Relaxed surfaces of Rb2BrCl5 (R-3m)

Miller indices refer to the conventional cell with roughly a = 5.9 Å, c = 22.6 Å. A slab's termination, or an adsorbate's site, needn't be the most stable one. Unless it was free, the lattice is the bulk crystal's, which may come from another functional.

A (01-18) slab (5 Br, 25 Cl and 10 Rb atoms), relaxed in r2SCAN+rVV10:
40
Lattice="5.901 0 0 0 15.5863 0 0 0 30.0174" pbc="T T F"
Cl 0 9.457 8.127
Cl 0 1.803 8.292
Br 0 10.759 10.045
Cl 0 3.014 10.1
Rb 0 6.906 10.196
Rb 0 14.698 10.226
Cl 2.95 5.549 10.262
Cl 2.95 13.38 10.36
Cl 0 4.354 12.167
Cl 0 12.129 12.167
Br 2.95 6.637 12.41
Cl 2.95 14.424 12.422
Rb 2.95 2.767 12.492
Rb 2.95 10.546 12.537
Cl 0 0.909 12.918
Cl 0 8.735 13.015
Cl 2.95 15.456 14.481
Cl 2.95 7.709 14.568
Br 0 2.077 15.009
Rb 0 5.982 15.022
Cl 0 9.87 15.009
Rb 0 13.758 14.995
Cl 2.95 12.031 15.45
Cl 2.95 4.283 15.537
Cl 0 11.005 17.002
Cl 0 3.245 17.1
Rb 2.95 1.386 17.526
Rb 2.95 9.193 17.48
Cl 2.95 5.315 17.595
Br 2.95 13.103 17.607
Cl 0 7.611 17.85
Cl 0 15.385 17.851
Cl 2.95 6.359 19.658
Rb 0 5.042 19.791
Rb 0 12.834 19.821
Cl 2.95 14.191 19.756
Cl 0 1.139 19.918
Br 0 8.98 19.972
Cl 0 2.35 21.725
Cl 0 10.282 21.891

A (11-26) slab (5 Br, 25 Cl and 10 Rb atoms), relaxed in r2SCAN+rVV10 with the first 14 atoms held:
40
Lattice="10.1807 0 0 -3.4203 9.6315 0 0 0 28.1578" pbc="T T F"
Cl 1.476 4.14 12.603
Cl 6.642 4.166 12.665
Rb 0.714 7.484 12.916
Rb 5.805 7.485 12.916
Cl 3.298 1.171 13.166
Cl 8.463 1.198 13.229
Br 3.26 4.773 14.079
Cl 8.35 4.773 14.079
Cl -1.944 8.348 14.929
Cl 3.222 8.375 14.991
Rb 0.714 2.061 15.242
Rb 5.805 2.061 15.242
Cl -0.123 5.379 15.493
Cl 5.043 5.406 15.555
Cl 5.241 4.702 7.888
Cl 0.168 4.909 7.984
Rb -0.647 8.063 8.498
Br 6.749 5.649 9.342
Cl 1.739 5.785 9.403
Cl 0.242 0.272 9.834
Cl 5.077 0.275 9.929
Rb -1.016 3.33 10.695
Rb 4.05 3.385 10.718
Cl 3.312 6.673 10.849
Cl -1.75 6.611 11.006
Cl 1.732 0.702 11.472
Br 6.765 0.688 11.569
Br -0.246 8.858 16.589
Cl 4.787 8.844 16.686
Cl 8.269 2.935 17.151
Cl 3.208 2.873 17.308
Rb 2.469 6.161 17.44
Rb 7.536 6.216 17.463
Cl 1.442 9.271 18.229
Cl 6.278 9.274 18.324
Cl 4.781 3.761 18.754
Br -0.23 3.897 18.815
Rb 7.166 1.483 19.66
Cl 6.351 4.637 20.174
Cl 1.279 4.844 20.27

A (11-20) slab (4 Br, 20 Cl and 8 Rb atoms), relaxed in r2SCAN+rVV10 with the first 16 atoms held:
32
Lattice="8.2961 0 0 4.0987 9.3191 0 0 0 24.7514" pbc="T T F"
Cl 4.148 0 10.9
Cl 6.244 0.944 10.9
Rb 1.025 2.33 10.9
Cl 4.009 3.674 10.9
Br 6.197 4.66 10.9
Cl 8.386 5.645 10.9
Rb 3.074 6.989 10.9
Cl 6.151 8.375 10.9
Br 0 0 13.851
Cl 2.188 0.986 13.851
Rb 5.173 2.33 13.851
Cl 8.25 3.716 13.851
Cl 2.049 4.66 13.851
Cl 4.145 5.604 13.851
Rb 7.222 6.989 13.851
Cl 10.207 8.334 13.851
Br 0 0 7.826
Cl 2.243 0.876 7.831
Cl 8.203 3.811 7.845
Cl 4.192 5.509 7.845
Cl 10.152 8.443 7.831
Cl 2.049 4.66 7.852
Rb 5.173 2.333 8.091
Rb 7.222 6.986 8.091
Rb 1.025 2.326 16.66
Rb 11.37 6.993 16.66
Cl 4.148 0 16.9
Cl 6.291 0.849 16.906
Cl 3.955 3.784 16.92
Br 6.197 4.66 16.925
Cl 8.44 5.535 16.92
Cl 6.104 8.47 16.906

A (10-14) slab (3 Br, 15 Cl and 6 Rb atoms), relaxed in r2SCAN+rVV10:
24
Lattice="5.901 0 0 0 10.1807 0 0 0 26.7066" pbc="T T F"
Cl 0 1.665 7.823
Cl 0 6.623 7.925
Cl 0 5.017 9.441
Br 0 10.122 9.409
Rb 2.95 2.628 9.634
Rb 2.95 7.7 9.668
Cl 0 3.274 11.107
Cl 0 8.329 11.126
Cl 2.95 0.049 11.821
Cl 2.95 5.208 11.75
Rb 0 0.884 13.356
Br 2.95 3.42 13.353
Rb 0 5.956 13.351
Cl 2.95 8.511 13.353
Cl 2.95 6.791 14.885
Cl 2.95 1.633 14.956
Cl 0 3.567 15.6
Cl 0 8.692 15.581
Rb 2.95 9.321 17.038
Rb 2.95 4.213 17.073
Cl 0 1.824 17.265
Br 0 6.899 17.297
Cl 0 0.218 18.781
Cl 0 5.176 18.884

A (10-11) slab (6 Br, 30 Cl and 12 Rb atoms), relaxed in r2SCAN+rVV10 with the first 22 atoms held:
48
Lattice="8.2961 0 0 -4.0987 11.0303 0 0 0 30.8566" pbc="T T F"
Cl 4.151 4.734 12.194
Cl -2.047 10.249 12.194
Rb 7.271 0.39 12.936
Rb 1.074 5.905 12.936
Cl 4.287 1.526 13.655
Cl -1.91 7.041 13.655
Br 2.099 2.358 14.182
Br 4.197 7.873 14.182
Cl -0.09 3.191 14.709
Cl 2.009 8.706 14.709
Rb 5.222 4.327 15.428
Rb -0.975 9.842 15.428
Cl 2.145 5.497 16.17
Cl -4.052 11.013 16.17
Cl 6.247 0.78 16.675
Cl 0.049 6.295 16.675
Cl 4.151 1.577 17.18
Cl -2.047 7.093 17.18
Rb 1.074 2.748 17.921
Rb 3.173 8.263 17.921
Cl 6.386 3.884 18.64
Cl 0.188 9.399 18.64
Rb 1.07 8.988 8.318
Cl 4.3 4.765 8.529
Cl -1.953 10.063 8.543
Br 2.14 5.539 9.044
Br 4.146 10.973 9.011
Cl 6.076 0.829 9.49
Cl -0.125 6.355 9.621
Rb 3.185 2.072 10.477
Rb 5.265 7.361 10.53
Cl 0.038 3.096 11.182
Cl 2.186 8.668 11.279
Cl 6.303 3.889 11.668
Cl 0.044 9.471 11.725
Br -2.006 10.207 19.124
Br 4.172 4.767 19.196
Cl 8.168 0.014 19.601
Cl 2.023 5.61 19.696
Rb 5.173 1.251 20.314
Rb -1.019 6.61 20.389
Cl 2.252 2.304 21.213
Cl 4.263 7.898 21.42
Cl 0.043 3.059 21.787
Cl 2.194 8.756 21.853
Cl 6.304 3.776 22.305
Cl 0.063 9.605 22.285
Rb -3.051 10.754 22.571

A (01-12) slab (3 Br, 15 Cl and 6 Rb atoms), relaxed in r2SCAN+rVV10 with the first 10 atoms held:
24
Lattice="5.901 0 0 0 8.2961 0 0 0 29.8788" pbc="T T F"
Rb 2.95 3.074 12.61
Rb 0 7.222 12.61
Cl 0 1.91 13.954
Cl 2.95 6.151 13.995
Br 0 4.099 14.939
Cl 2.95 8.247 14.939
Cl 2.95 2.047 15.883
Cl 0 6.287 15.925
Rb 0 0.975 17.269
Rb 2.95 5.124 17.269
Cl 2.95 5.873 7.17
Cl 0 0.834 8.123
Rb 0 5.429 8.264
Br 2.95 7.107 9.255
Cl 0 2.356 9.599
Cl 2.95 0.08 11.295
Cl 0 4.323 11.25
Cl 0 3.874 18.629
Cl 2.95 8.117 18.584
Cl 0 5.842 20.279
Br 2.95 1.09 20.624
Rb 0 2.768 21.615
Cl 0 7.364 21.756
Cl 2.95 2.325 22.709

A (10-10) slab (6 Br, 30 Cl and 12 Rb atoms), relaxed in r2SCAN+rVV10 with the first 16 atoms held:
48
Lattice="5.901 0 0 0 22.6927 0 0 0 24.4173" pbc="T T F"
Cl 0 1.483 11.357
Cl 0 3.782 11.357
Cl 0 6.081 11.357
Rb 0 9.455 11.357
Cl 0 12.728 11.357
Br 0 15.128 11.357
Cl 0 17.528 11.357
Rb 0 20.801 11.357
Br 2.95 0 13.06
Cl 2.95 2.4 13.06
Rb 2.95 5.673 13.06
Cl 2.95 9.048 13.06
Cl 2.95 11.346 13.06
Cl 2.95 13.645 13.06
Rb 2.95 17.02 13.06
Cl 2.95 20.293 13.06
Br 0 0.068 7.872
Cl 0 2.539 7.877
Cl 0 9.199 7.916
Cl 0 11.43 7.891
Cl 0 13.821 7.866
Cl 0 20.404 7.905
Rb 0 5.809 8.148
Rb 0 17.131 8.159
Cl 2.95 5.12 9.327
Cl 2.95 16.514 9.372
Br 2.95 7.602 9.537
Rb 2.95 13.202 9.539
Cl 2.95 18.942 9.549
Rb 2.95 1.847 9.618
Cl 2.95 9.921 9.724
Cl 2.95 21.128 9.691
Cl 0 5.207 14.693
Cl 0 16.693 14.726
Rb 0 13.281 14.799
Rb 0 1.927 14.878
Br 0 7.526 14.88
Cl 0 18.879 14.868
Cl 0 21.307 15.045
Cl 0 10.009 15.09
Rb 2.95 9.32 16.269
Rb 2.95 20.69 16.258
Cl 2.95 3.698 16.526
Cl 2.95 5.93 16.501
Cl 2.95 12.59 16.541
Br 2.95 15.06 16.545
Cl 2.95 17.417 16.513
Cl 2.95 1.308 16.551

A (01-15) slab (8 Br, 40 Cl and 16 Rb atoms), relaxed in r2SCAN+rVV10 with the first 26 atoms held:
64
Lattice="11.7672 0 0 -2.9592 11.4249 0 0 0 29.4739" pbc="T T F"
Cl 7.294 1.889 12.192
Cl 5.814 7.602 12.192
Cl 4.432 4.196 12.29
Cl 2.953 9.908 12.29
Rb 3.612 0.936 13.04
Rb 2.133 6.648 13.04
Cl 8.771 2.272 13.911
Cl 1.377 3.405 13.867
Br 10.218 5.694 13.889
Cl 7.292 7.984 13.911
Cl -0.102 9.117 13.867
Br 8.739 11.407 13.889
Rb 6.536 4.741 14.737
Rb 5.057 10.453 14.737
Cl 5.716 1.481 15.488
Cl 4.237 7.193 15.488
Cl 2.855 3.787 15.585
Cl 1.375 9.5 15.585
Cl 1.473 0.382 15.683
Cl -0.006 6.094 15.683
Rb 10.941 2.834 16.434
Rb 9.461 8.546 16.434
Br 7.259 1.88 17.282
Cl 4.333 4.17 17.304
Br 5.779 7.593 17.282
Cl 2.853 9.882 17.304
Cl 9.737 0.591 7.495
Rb 3.331 0.628 8.304
Cl 1.742 3.411 8.373
Cl -1.003 4.949 8.713
Cl 9.13 6.367 8.66
Cl 7.262 8.009 8.706
Cl -0.073 8.872 8.683
Cl 11.337 0.439 8.921
Rb 6.413 4.968 9.805
Rb 5.129 10.224 9.796
Cl 5.981 1.527 10.289
Br 3.013 3.799 10.306
Br 1.406 9.385 10.439
Cl 4.273 7.215 10.542
Cl 1.381 0.357 10.663
Rb 9.309 8.623 11.184
Rb 10.996 2.786 11.322
Cl 8.758 5.291 12.032
Cl 7.134 11.024 12.15
Cl 8.735 5.255 17.176
Cl 7.227 11.074 17.183
Rb 3.476 0.826 18.201
Rb 1.985 6.681 18.169
Cl 1.376 3.409 18.813
Cl -0.166 9.084 18.916
Cl 10.154 5.665 19.108
Cl 7.27 7.978 19.135
Cl 8.662 11.397 19.108
Cl 8.665 2.247 19.259
Rb 6.622 4.829 19.55
Rb 5.156 10.413 19.558
Br 3.099 3.835 20.608
Br 1.561 9.63 20.593
Cl 1.186 0.227 20.848
Cl -0.33 6.076 20.847
Rb -0.554 2.891 21.188
Cl 3.259 10.192 22.145
Cl 4.74 4.239 22.199

A (02-21) slab (10 Br, 50 Cl and 20 Rb atoms), relaxed in r2SCAN+rVV10 with the first 26 atoms held:
80
Lattice="11.8019 0 0 -2.9505 15.2241 0 0 0 28.5957" pbc="T T F"
Rb 0 9.015 12.394
Rb 5.901 9.015 12.394
Cl 0 12.267 12.76
Cl 5.901 12.267 12.76
Br 0 14.652 13.028
Br 5.901 14.652 13.028
Cl 2.95 1.813 13.297
Cl 8.851 1.813 13.297
Rb 2.95 5.066 13.663
Rb 8.851 5.066 13.663
Cl 2.95 8.419 14.041
Cl 8.851 8.419 14.041
Cl 2.95 10.703 14.298
Cl 8.851 10.703 14.298
Cl 2.95 12.988 14.555
Cl 8.851 12.988 14.555
Rb 0 1.117 14.933
Rb 5.901 1.117 14.933
Cl 0 4.369 15.299
Cl 5.901 4.369 15.299
Br 0 6.754 15.567
Br 5.901 6.754 15.567
Cl 0 9.139 15.836
Cl 5.901 9.139 15.836
Rb 0 12.392 16.202
Rb 5.901 12.392 16.202
Cl 0.6 2.35 7.625
Br 11.056 0.509 8.137
Cl 5.859 2.528 8.209
Rb 5.925 5.518 8.736
Cl 5.907 9.277 8.725
Cl 6.219 11.32 8.789
Rb 0.035 5.62 8.864
Cl 0.016 9.018 9.004
Cl 6.542 13.975 9.038
Cl 0.032 11.246 9.209
Cl 0.05 13.612 9.426
Rb 3.198 1.645 9.717
Rb 8.424 1.764 9.899
Cl 2.985 4.96 9.999
Cl 8.879 4.958 9.984
Br 3.052 7.389 10.38
Br 8.804 7.397 10.394
Cl 3.069 9.708 10.774
Cl 8.771 9.698 10.793
Rb 2.841 12.912 11.133
Rb 8.986 12.974 11.06
Cl 0.035 1.21 11.483
Cl 5.836 1.02 11.631
Cl 5.88 3.314 11.828
Cl 0.025 3.416 11.751
Cl 5.921 5.606 12.039
Cl 0.013 5.773 12.07
Cl 8.838 0.41 16.526
Cl 2.93 0.577 16.557
Cl 8.826 2.767 16.844
Cl 2.972 2.869 16.768
Cl 3.016 5.163 16.965
Cl 8.817 4.972 17.113
Rb 8.717 8.433 17.535
Rb 3.06 8.495 17.463
Cl 2.831 11.698 17.821
Cl 8.932 11.709 17.802
Br 2.849 14.017 18.216
Br 8.899 14.009 18.201
Cl -0.027 1.225 18.612
Cl 5.867 1.222 18.597
Rb 0.428 4.418 18.697
Rb 5.653 4.537 18.878
Cl 5.851 7.794 19.17
Cl 5.869 10.161 19.387
Cl -0.641 7.431 19.558
Cl 5.885 12.389 19.592
Rb 8.816 0.562 19.732
Cl -0.318 10.086 19.806
Rb 2.927 0.665 19.859
Cl -0.006 12.129 19.871
Cl 2.993 3.655 20.387
Br 9.597 5.674 20.458
Cl 8.251 3.833 20.971

A (20-25) slab (5 Br, 25 Cl and 10 Rb atoms), relaxed in r2SCAN+rVV10 with the first 16 atoms held:
40
Lattice="5.901 0 0 -2.9505 17.3613 0 0 0 28.2247" pbc="T T F"
Cl 2.95 0.457 12.432
Br 2.95 7.427 12.418
Cl 2.95 14.397 12.403
Rb 0 9.911 12.974
Cl 0 2.091 13.467
Cl 2.95 12.394 13.531
Cl 2.95 5.336 13.595
Rb 0 14.878 14.088
Br 0 0 14.644
Cl 0 6.97 14.63
Cl 2.95 10.391 14.659
Rb 2.95 2.484 15.201
Cl 0 12.026 15.693
Cl 0 4.967 15.757
Cl 2.95 15.27 15.822
Rb 2.95 7.451 16.314
Cl 0 11.847 7.899
Cl 0 16.888 8.94
Cl 0 9.908 9.084
Rb 2.95 12.115 9.505
Cl 2.95 4.427 10.05
Br 0 14.866 10.143
Cl 0 7.917 10.301
Rb 0 0.019 10.753
Cl 2.95 2.555 11.169
Cl 2.95 9.52 11.368
Cl 0 12.755 11.427
Rb 0 5.118 11.712
Cl 0 2.9 16.919
Br 0 10.027 16.972
Cl 0 17.067 16.98
Rb 2.95 12.408 17.214
Cl 0 14.985 18.142
Cl 2.95 4.894 18.276
Cl 0 7.959 18.273
Rb 2.95 17.281 18.378
Cl 0 13.026 19.206
Rb 0 4.943 19.323
Br 2.95 2.661 19.465
Cl 2.95 0.606 20.533

A (11-23) slab (8 Br, 40 Cl and 16 Rb atoms), relaxed in r2SCAN+rVV10 with the first 22 atoms held:
64
Lattice="10.2208 0 0 -3.4069 16.2386 0 0 0 26.8951" pbc="T T F"
Cl 3.407 6.956 11.571
Cl 1.703 15.075 11.571
Cl 6.814 5.668 12.073
Cl 5.11 13.787 12.073
Cl 0 4.38 12.575
Cl -1.703 12.5 12.575
Rb 3.407 3.906 12.76
Rb 1.703 12.026 12.76
Cl 6.814 3.526 12.908
Cl 5.11 11.646 12.908
Br 0 2.144 13.448
Br -1.703 10.264 13.448
Cl 3.407 0.762 13.987
Cl 1.703 8.882 13.987
Rb 6.814 0.382 14.135
Rb 5.11 8.502 14.135
Cl 8.517 8.028 14.32
Cl 6.814 16.147 14.32
Cl 1.703 6.74 14.822
Cl 0 14.859 14.822
Cl 5.11 5.452 15.324
Cl 3.407 13.572 15.324
Cl 5.808 15.467 7.191
Cl 1.915 6.708 8.171
Br 0.246 0.755 8.395
Cl -0.234 14.709 8.429
Cl 8.378 5.947 8.695
Rb 3.079 14.448 8.787
Cl 1.767 4.77 8.905
Rb 5.305 6.337 8.874
Cl -0.085 12.637 9.263
Cl 3.761 11.302 9.512
Cl 5.126 3.233 9.664
Cl 1.558 2.319 9.893
Rb 8.498 3.166 10.036
Cl 0.054 10.446 10.167
Rb 7.012 10.964 10.204
Br 3.548 9.145 10.544
Br 5.115 1.076 10.597
Rb -0.071 7.298 11.026
Cl 5.14 15.879 11.171
Cl 6.824 7.855 11.321
Rb -1.64 15.625 11.404
Rb 6.751 13.022 15.491
Cl 1.694 4.553 15.574
Cl -0.029 12.767 15.724
Rb 8.588 5.11 15.87
Br 3.402 11.332 16.298
Br 4.969 3.263 16.351
Rb 1.506 1.444 16.691
Cl 8.463 1.962 16.728
Rb 0.019 9.242 16.859
Cl 6.96 10.089 17.002
Cl 3.392 9.175 17.231
Cl 4.757 1.106 17.383
Cl 5.196 16.01 17.632
Rb 3.213 6.071 18.021
Cl 6.75 7.638 17.99
Rb 2.031 14.198 18.108
Cl 0.14 6.461 18.2
Br -1.95 11.653 18.5
Cl 5.345 13.938 18.466
Cl 6.602 5.7 18.725
Cl -0.698 13.18 19.704

A (10-17) slab (4 Br, 20 Cl and 8 Rb atoms), relaxed in r2SCAN+rVV10 with the first 13 atoms held:
32
Lattice="5.901 0 0 -2.9505 14.1211 0 0 0 29.4489" pbc="T T F"
Cl 2.95 10.393 12.629
Rb 0 7.942 13.313
Cl 2.95 14.01 13.286
Cl 2.95 1.819 13.425
Br 2.95 5.49 13.997
Cl 2.95 9.162 14.57
Rb 0 3.039 14.682
Cl 0 11.091 14.708
Cl 2.95 0.588 15.366
Cl 2.95 4.205 16.024
Rb 2.95 12.257 16.05
Cl 0 6.134 16.162
Br 0 9.806 16.735
Cl 0 8.14 8.239
Cl 0 2.422 9.175
Rb 2.95 8.65 9.398
Cl 0 6.514 9.945
Cl 2.95 11.608 10.623
Rb 2.95 3.605 10.727
Br 0 1.175 11.208
Cl 0 4.985 11.62
Cl 2.95 6.801 11.928
Rb 0 12.973 12.18
Cl 0 13.436 17.187
Cl 0 1.353 17.352
Rb 2.95 7.181 17.549
Cl 0 4.875 18.273
Cl 0 8.59 18.744
Rb 2.95 2.084 18.814
Br 2.95 13.878 19.445
Cl 0 3.74 20.126
Cl 2.95 12.484 21.212
